Relaxed structures: Fm-3m YSe(100) on F-43m TiPtSn(100)

5 cells of YSe(100) on 4 of TiPtSn(100), with [031] along [01-1]; the film is strained by −3.8% and −3.8% in the plane and +0.6% along its normal. The learned potential PET-MAD placed the film on the substrate, for up to three pairs of terminations. DFT then relaxed up to 6 Å on each side of the interface, with the rest of the substrate held and the rest of the film rigid, and the same atoms of each slab alone.

The interface (32 Pt, 25 Se, 32 Sn, 32 Ti and 25 Y atoms), relaxed in r2SCAN+rVV10:
146
Lattice="0 8.7377 0 -8.7377 0 0 0 0 51.84" pbc="T T F"
Pt -4.374 2.181 6.743
Pt -0.005 6.55 6.743
Sn -0.004 0.301 7.707
Sn -0.006 4.059 7.706
Sn -4.373 4.67 7.707
Sn -4.375 8.428 7.706
Ti -6.458 2.185 8.037
Ti -2.291 2.183 8.039
Ti -6.66 6.552 8.039
Ti -2.089 6.554 8.037
Pt -6.556 4.365 9.434
Pt -2.188 4.367 9.436
Pt -6.557 8.736 9.436
Pt -2.188 8.734 9.434
Ti -4.369 0 10.943
Ti 0 0.002 10.945
Ti -4.369 4.371 10.945
Ti 0 4.369 10.943
Sn -6.553 2.183 11.006
Sn -2.183 2.182 11.006
Sn -6.552 6.551 11.006
Sn -2.184 6.551 11.006
Pt -4.369 2.184 12.517
Pt 0 2.184 12.517
Pt -4.369 6.553 12.517
Pt 0 6.553 12.517
Sn -4.369 0 14.061
Sn 0 0 14.061
Ti -6.553 2.184 14.061
Ti -2.184 2.184 14.061
Sn -4.369 4.369 14.061
Sn 0 4.369 14.061
Ti -6.553 6.553 14.061
Ti -2.184 6.553 14.061
Pt -6.553 0 15.606
Pt -2.184 0 15.606
Pt -6.553 4.369 15.606
Pt -2.184 4.369 15.606
Ti -4.369 0 17.151
Ti 0 0 17.151
Sn -6.553 2.184 17.151
Sn -2.184 2.184 17.151
Ti -4.369 4.369 17.151
Ti 0 4.369 17.151
Sn -6.553 6.553 17.151
Sn -2.184 6.553 17.151
Pt -4.369 2.184 18.695
Pt 0 2.184 18.695
Pt -4.369 6.553 18.695
Pt 0 6.553 18.695
Sn -4.369 0 20.24
Sn 0 0 20.24
Ti -6.553 2.184 20.24
Ti -2.184 2.184 20.24
Sn -4.369 4.369 20.24
Sn 0 4.369 20.24
Ti -6.553 6.553 20.24
Ti -2.184 6.553 20.24
Pt -6.553 0 21.784
Pt -2.184 0 21.784
Pt -6.553 4.369 21.784
Pt -2.184 4.369 21.784
Ti -4.369 0 23.329
Ti 0 0 23.329
Sn -6.553 2.184 23.329
Sn -2.184 2.184 23.329
Ti -4.369 4.369 23.329
Ti 0 4.369 23.329
Sn -6.553 6.553 23.329
Sn -2.184 6.553 23.329
Pt -4.369 2.184 24.874
Pt 0 2.184 24.874
Pt -4.369 6.553 24.874
Pt 0 6.553 24.874
Sn -4.318 0.004 26.337
Sn -0.049 8.733 26.337
Ti -6.554 2.188 26.432
Sn -4.333 4.365 26.406
Sn -0.035 4.372 26.405
Ti -6.552 6.549 26.431
Ti -2.171 2.194 26.532
Ti -2.197 6.543 26.531
Pt -6.552 -0.001 27.827
Pt -6.553 4.369 27.94
Pt -2.184 0 28
Pt -2.184 4.368 28.089
Ti -8.683 0.319 29.206
Ti -4.421 8.42 29.207
Ti -8.715 4.116 29.379
Ti -4.391 4.62 29.38
Sn -6.089 2.158 29.562
Sn -7.017 6.58 29.563
Sn -2.402 2.107 29.882
Sn -1.965 6.629 29.881
Pt -8.456 2.134 30.892
Pt -4.649 6.605 30.891
Y -6.553 4.37 32.003
Y -4.693 0.883 32.119
Y -8.411 7.86 32.12
Y -1.362 2.652 33.097
Y -3.005 6.091 33.099
Se -2.183 0.003 33.335
Se -7.321 1.684 33.273
Se -4.083 3.458 33.34
Se -0.284 5.286 33.341
Se -5.783 7.06 33.272
Se -1.307 2.629 36.108
Se -3.059 6.116 36.109
Y -2.183 0.004 36.19
Se -4.806 0.872 36.157
Y -7.429 1.752 36.153
Y -3.934 3.496 36.18
Se -6.552 4.373 36.169
Y -0.432 5.25 36.181
Y -5.674 6.993 36.153
Se -8.298 7.874 36.157
Se -2.183 0.005 39.09
Y -4.804 0.879 39.09
Se -7.426 1.753 39.09
Y -1.309 2.626 39.09
Se -3.931 3.5 39.09
Y -6.552 4.374 39.09
Se -0.435 5.248 39.09
Y -3.057 6.122 39.09
Se -5.678 6.995 39.09
Y -8.299 7.869 39.09
Se -4.806 0.872 41.877
Se -1.311 2.619 41.877
Se -6.554 4.367 41.877
Se -3.059 6.114 41.877
Se -8.301 7.862 41.877
Y -7.426 1.744 42.107
Y -3.931 3.492 42.107
Y -0.436 5.239 42.107
Y -5.678 6.987 42.107
Y -2.183 8.734 42.107
Y -4.804 0.876 44.625
Y -1.309 2.623 44.625
Y -6.552 4.371 44.625
Y -3.057 6.119 44.625
Y -8.299 7.866 44.625
Se -2.184 0.003 45.127
Se -7.426 1.75 45.127
Se -3.931 3.497 45.127
Se -0.436 5.245 45.127
Se -5.679 6.993 45.127

The strained slab of Fm-3m YSe(100) alone (25 Se and 25 Y atoms), relaxed in r2SCAN+rVV10:
50
Lattice="0 8.7377 0 -8.7377 0 0 0 0 25.6" pbc="T T F"
Se -2.182 0.012 6.508
Se -7.425 1.759 6.508
Se -3.93 3.507 6.508
Se -0.435 5.254 6.508
Se -5.677 7.002 6.508
Y -4.803 0.885 7.166
Y -1.308 2.633 7.166
Y -6.551 4.381 7.166
Y -3.056 6.128 7.166
Y -8.299 7.876 7.166
Y -2.182 0.012 9.478
Y -7.425 1.759 9.479
Y -3.93 3.507 9.478
Y -0.435 5.254 9.478
Y -5.677 7.002 9.478
Se -4.803 0.885 9.991
Se -1.308 2.633 9.991
Se -6.551 4.381 9.991
Se -3.056 6.128 9.991
Se -8.299 7.876 9.991
Se -2.182 0.014 12.812
Y -4.804 0.888 12.812
Se -7.425 1.762 12.812
Y -1.309 2.635 12.812
Se -3.93 3.509 12.812
Y -6.551 4.383 12.812
Se -0.435 5.257 12.812
Y -3.056 6.13 12.812
Se -5.677 7.004 12.812
Y -8.299 7.878 12.812
Se -4.806 0.881 15.6
Se -1.31 2.628 15.6
Se -6.553 4.376 15.6
Se -3.058 6.123 15.6
Se -8.301 7.871 15.6
Y -2.183 0.006 15.83
Y -7.425 1.753 15.83
Y -3.93 3.501 15.83
Y -0.435 5.248 15.83
Y -5.678 6.996 15.83
Y -4.803 0.885 18.347
Y -1.308 2.632 18.347
Y -6.551 4.38 18.347
Y -3.056 6.128 18.347
Y -8.299 7.875 18.347
Se -2.183 0.011 18.849
Se -7.426 1.759 18.849
Se -3.93 3.506 18.849
Se -0.435 5.254 18.849
Se -5.678 7.002 18.849
